Relaxed structures from a DFT study of CH3Br adsorbed on Al/Sc-terminated Al3Sc(111)

They can include metastable forms and reference structures, such as a clean host or a free molecule. Learned potentials proposed many of the starting structures, and made any amorphous part.

A slab (Al48BrCH3Sc16), relaxed in rev-vdW-DF2 with the first 32 atoms held:
69
Lattice="11.5808 0 0 -5.7904 10.0292 0 0 0 25" pbc="T T F"
Sc 0 0 6
Al 2.895 0 6
Sc 5.79 0 6
Al 8.686 0 6
Al -1.448 2.507 6
Al 1.448 2.507 6
Al 4.343 2.507 6
Al 7.238 2.507 6
Sc -2.895 5.015 6
Al 0 5.015 6
Sc 2.895 5.015 6
Al 5.79 5.015 6
Al -4.343 7.522 6
Al -1.448 7.522 6
Al 1.448 7.522 6
Al 4.343 7.522 6
Al 1.448 0.836 8.364
Al 4.343 0.836 8.364
Al 7.238 0.836 8.364
Al 10.133 0.836 8.364
Sc 0 3.343 8.364
Al 2.895 3.343 8.364
Sc 5.79 3.343 8.364
Al 8.686 3.343 8.364
Al -1.448 5.85 8.364
Al 1.448 5.85 8.364
Al 4.343 5.85 8.364
Al 7.238 5.85 8.364
Sc -2.895 8.358 8.364
Al 0 8.358 8.364
Sc 2.895 8.358 8.364
Al 5.79 8.358 8.364
Sc 2.893 1.673 10.719
Sc 8.682 1.677 10.716
Sc -0.005 6.684 10.712
Sc 5.784 6.69 10.717
Al -0.003 1.71 10.77
Al 5.791 1.698 10.785
Al -1.428 4.167 10.764
Al 1.414 4.162 10.77
Al 4.362 4.172 10.761
Al 7.202 4.166 10.773
Al -2.9 6.724 10.771
Al 2.89 6.727 10.774
Al -4.323 9.179 10.765
Al -1.468 9.182 10.781
Al 1.456 9.188 10.777
Al 4.309 9.18 10.77
Sc 11.577 0.002 13.057
Sc -2.896 5.017 13.054
Sc 2.891 5.021 13.056
Sc 5.785 0.009 13.158
Al -1.431 2.531 13.245
Al 7.23 2.531 13.245
Al 4.356 2.565 13.188
Al -0.011 4.991 13.244
Al 5.787 4.998 13.246
Al -4.33 7.535 13.247
Al -1.47 7.52 13.226
Al 1.467 7.53 13.211
Al -2.928 9.99 13.197
Al 2.909 10.002 13.197
Al 1.432 2.518 13.263
Al 4.325 7.534 13.261
Br 5.914 0.304 15.946
H -0.204 7.896 16.519
H -1.791 8.766 16.455
C -0.763 8.783 16.828
H -0.71 8.963 17.906

A slab (Al48BrCH3Sc16), relaxed in rev-vdW-DF2 with the first 32 atoms held:
69
Lattice="11.5808 0 0 -5.7904 10.0292 0 0 0 25" pbc="T T F"
Sc 0 0 6
Al 2.895 0 6
Sc 5.79 0 6
Al 8.686 0 6
Al -1.448 2.507 6
Al 1.448 2.507 6
Al 4.343 2.507 6
Al 7.238 2.507 6
Sc -2.895 5.015 6
Al 0 5.015 6
Sc 2.895 5.015 6
Al 5.79 5.015 6
Al -4.343 7.522 6
Al -1.448 7.522 6
Al 1.448 7.522 6
Al 4.343 7.522 6
Al 1.448 0.836 8.364
Al 4.343 0.836 8.364
Al 7.238 0.836 8.364
Al 10.133 0.836 8.364
Sc 0 3.343 8.364
Al 2.895 3.343 8.364
Sc 5.79 3.343 8.364
Al 8.686 3.343 8.364
Al -1.448 5.85 8.364
Al 1.448 5.85 8.364
Al 4.343 5.85 8.364
Al 7.238 5.85 8.364
Sc -2.895 8.358 8.364
Al 0 8.358 8.364
Sc 2.895 8.358 8.364
Al 5.79 8.358 8.364
Sc 2.892 1.674 10.718
Sc 8.684 1.677 10.712
Sc -0.006 6.686 10.715
Sc 5.784 6.69 10.718
Al -0.003 1.71 10.77
Al 5.79 1.695 10.783
Al -1.427 4.168 10.764
Al 1.413 4.163 10.77
Al 4.365 4.169 10.765
Al 7.203 4.165 10.771
Al -2.902 6.724 10.773
Al 2.89 6.722 10.77
Al -4.327 9.181 10.762
Al -1.47 9.18 10.786
Al 1.456 9.189 10.777
Al 4.304 9.178 10.774
Sc 11.573 0.001 13.056
Sc 2.891 5.016 13.056
Sc 8.683 5.015 13.055
Sc 5.78 0.001 13.159
Al -1.433 2.529 13.244
Al 7.228 2.527 13.227
Al 4.36 2.554 13.199
Al -0.012 4.989 13.245
Al 5.786 4.997 13.247
Al -4.33 7.534 13.247
Al -1.471 7.517 13.245
Al 1.478 7.524 13.198
Al -2.938 9.99 13.188
Al 2.899 10.008 13.21
Al 1.43 2.516 13.262
Al 4.323 7.532 13.261
Br -0.185 9.753 15.945
H 7.489 1.305 16.523
H 5.903 2.178 16.463
C 6.44 1.301 16.833
H 6.319 1.155 17.91

A slab (Al48BrCH3Sc16), relaxed in rev-vdW-DF2 with the first 32 atoms held:
69
Lattice="11.5808 0 0 -5.7904 10.0292 0 0 0 25" pbc="T T F"
Sc 0 0 6
Al 2.895 0 6
Sc 5.79 0 6
Al 8.686 0 6
Al -1.448 2.507 6
Al 1.448 2.507 6
Al 4.343 2.507 6
Al 7.238 2.507 6
Sc -2.895 5.015 6
Al 0 5.015 6
Sc 2.895 5.015 6
Al 5.79 5.015 6
Al -4.343 7.522 6
Al -1.448 7.522 6
Al 1.448 7.522 6
Al 4.343 7.522 6
Al 1.448 0.836 8.364
Al 4.343 0.836 8.364
Al 7.238 0.836 8.364
Al 10.133 0.836 8.364
Sc 0 3.343 8.364
Al 2.895 3.343 8.364
Sc 5.79 3.343 8.364
Al 8.686 3.343 8.364
Al -1.448 5.85 8.364
Al 1.448 5.85 8.364
Al 4.343 5.85 8.364
Al 7.238 5.85 8.364
Sc -2.895 8.358 8.364
Al 0 8.358 8.364
Sc 2.895 8.358 8.364
Al 5.79 8.358 8.364
Sc 2.89 1.67 10.711
Sc 8.679 1.675 10.718
Sc -0.004 6.688 10.717
Sc 5.788 6.692 10.714
Al -0.006 1.708 10.771
Al 5.785 1.712 10.774
Al -1.428 4.165 10.766
Al 1.427 4.168 10.783
Al 4.351 4.174 10.778
Al 7.204 4.165 10.771
Al -2.899 6.724 10.769
Al 2.896 6.711 10.786
Al -4.323 9.181 10.764
Al -1.482 9.177 10.77
Al 1.466 9.186 10.762
Al 4.307 9.179 10.773
Sc -0.001 0.001 13.055
Sc 5.785 0.005 13.056
Sc 8.682 5.017 13.057
Al -1.435 2.52 13.247
Al 1.425 2.505 13.226
Al 4.364 2.513 13.208
Al -0.031 4.978 13.201
Sc 2.889 5.021 13.161
Al 5.803 4.989 13.201
Al -4.327 7.545 13.244
Al 4.336 7.543 13.246
Al 1.459 7.577 13.187
Al -2.907 10.006 13.243
Al 2.891 10.01 13.247
Al 7.219 2.52 13.261
Al -1.464 7.532 13.262
Br 3.06 5.294 15.948
H 2.446 2.911 16.522
H 0.973 3.963 16.456
C 1.995 3.858 16.831
H 2.07 4.03 17.908

A slab (Al48BrCH3Sc16), relaxed in rev-vdW-DF2 with the first 32 atoms held:
69
Lattice="11.5808 0 0 -5.7904 10.0292 0 0 0 25" pbc="T T F"
Sc 0 0 6
Al 2.895 0 6
Sc 5.79 0 6
Al 8.686 0 6
Al -1.448 2.507 6
Al 1.448 2.507 6
Al 4.343 2.507 6
Al 7.238 2.507 6
Sc -2.895 5.015 6
Al 0 5.015 6
Sc 2.895 5.015 6
Al 5.79 5.015 6
Al -4.343 7.522 6
Al -1.448 7.522 6
Al 1.448 7.522 6
Al 4.343 7.522 6
Al 1.448 0.836 8.364
Al 4.343 0.836 8.364
Al 7.238 0.836 8.364
Al 10.133 0.836 8.364
Sc 0 3.343 8.364
Al 2.895 3.343 8.364
Sc 5.79 3.343 8.364
Al 8.686 3.343 8.364
Al -1.448 5.85 8.364
Al 1.448 5.85 8.364
Al 4.343 5.85 8.364
Al 7.238 5.85 8.364
Sc -2.895 8.358 8.364
Al 0 8.358 8.364
Sc 2.895 8.358 8.364
Al 5.79 8.358 8.364
Sc 2.889 1.675 10.718
Sc 8.68 1.67 10.712
Sc -0.003 6.692 10.715
Sc 5.787 6.688 10.717
Al -0.005 1.712 10.774
Al 5.785 1.709 10.771
Al -1.44 4.174 10.777
Al 1.414 4.165 10.77
Al 4.362 4.165 10.765
Al 7.217 4.168 10.783
Al -2.895 6.712 10.786
Al 2.892 6.724 10.77
Al -4.324 9.186 10.762
Al -1.483 9.18 10.773
Al 1.467 9.181 10.764
Al 4.309 9.177 10.77
Sc 5.789 0.002 13.055
Sc 11.576 0.006 13.056
Sc 2.892 5.017 13.057
Al -1.427 2.514 13.209
Al 4.355 2.52 13.247
Al 7.216 2.505 13.226
Sc -2.901 5.022 13.159
Al 0.014 4.988 13.199
Al 5.759 4.977 13.2
Al -1.455 7.544 13.245
Al 1.463 7.545 13.245
Al -4.33 7.578 13.188
Al -2.899 10.011 13.247
Al 2.884 10.006 13.243
Al 1.429 2.519 13.261
Al 4.326 7.532 13.262
Br -2.744 5.305 15.946
H 8.381 2.888 16.522
H 6.842 3.841 16.457
C 7.869 3.804 16.831
H 7.933 3.98 17.908

A slab (Al48BrCH3Sc16), relaxed in rev-vdW-DF2 with the first 32 atoms held:
69
Lattice="11.5808 0 0 -5.7904 10.0292 0 0 0 25" pbc="T T F"
Sc 0 0 6
Al 2.895 0 6
Sc 5.79 0 6
Al 8.686 0 6
Al -1.448 2.507 6
Al 1.448 2.507 6
Al 4.343 2.507 6
Al 7.238 2.507 6
Sc -2.895 5.015 6
Al 0 5.015 6
Sc 2.895 5.015 6
Al 5.79 5.015 6
Al -4.343 7.522 6
Al -1.448 7.522 6
Al 1.448 7.522 6
Al 4.343 7.522 6
Al 1.448 0.836 8.364
Al 4.343 0.836 8.364
Al 7.238 0.836 8.364
Al 10.133 0.836 8.364
Sc 0 3.343 8.364
Al 2.895 3.343 8.364
Sc 5.79 3.343 8.364
Al 8.686 3.343 8.364
Al -1.448 5.85 8.364
Al 1.448 5.85 8.364
Al 4.343 5.85 8.364
Al 7.238 5.85 8.364
Sc -2.895 8.358 8.364
Al 0 8.358 8.364
Sc 2.895 8.358 8.364
Al 5.79 8.358 8.364
Sc 2.891 1.673 10.716
Sc 8.684 1.677 10.714
Sc -0.006 6.684 10.712
Sc 5.784 6.689 10.718
Al -0.004 1.709 10.769
Al 5.791 1.696 10.787
Al -1.428 4.167 10.764
Al 1.413 4.162 10.769
Al 4.361 4.171 10.762
Al 7.202 4.165 10.773
Al -2.901 6.723 10.771
Al 2.89 6.727 10.774
Al -4.323 9.179 10.766
Al -1.468 9.183 10.784
Al 1.456 9.189 10.778
Al 4.309 9.18 10.77
Sc 11.577 0.002 13.057
Sc -2.897 5.016 13.055
Sc 2.89 5.02 13.056
Sc 5.785 0.007 13.161
Al -1.432 2.53 13.243
Al 7.232 2.528 13.245
Al 4.354 2.562 13.187
Al -0.012 4.991 13.243
Al 5.786 4.995 13.247
Al -4.33 7.535 13.248
Al -1.47 7.519 13.226
Al 1.469 7.527 13.207
Al -2.926 9.994 13.202
Al 2.908 10.005 13.202
Al 1.43 2.517 13.261
Al 4.324 7.534 13.261
Br 5.966 0.274 15.947
H -0.487 7.935 16.527
H -1.939 9.015 16.451
C -0.92 8.892 16.83
H -0.846 9.065 17.907
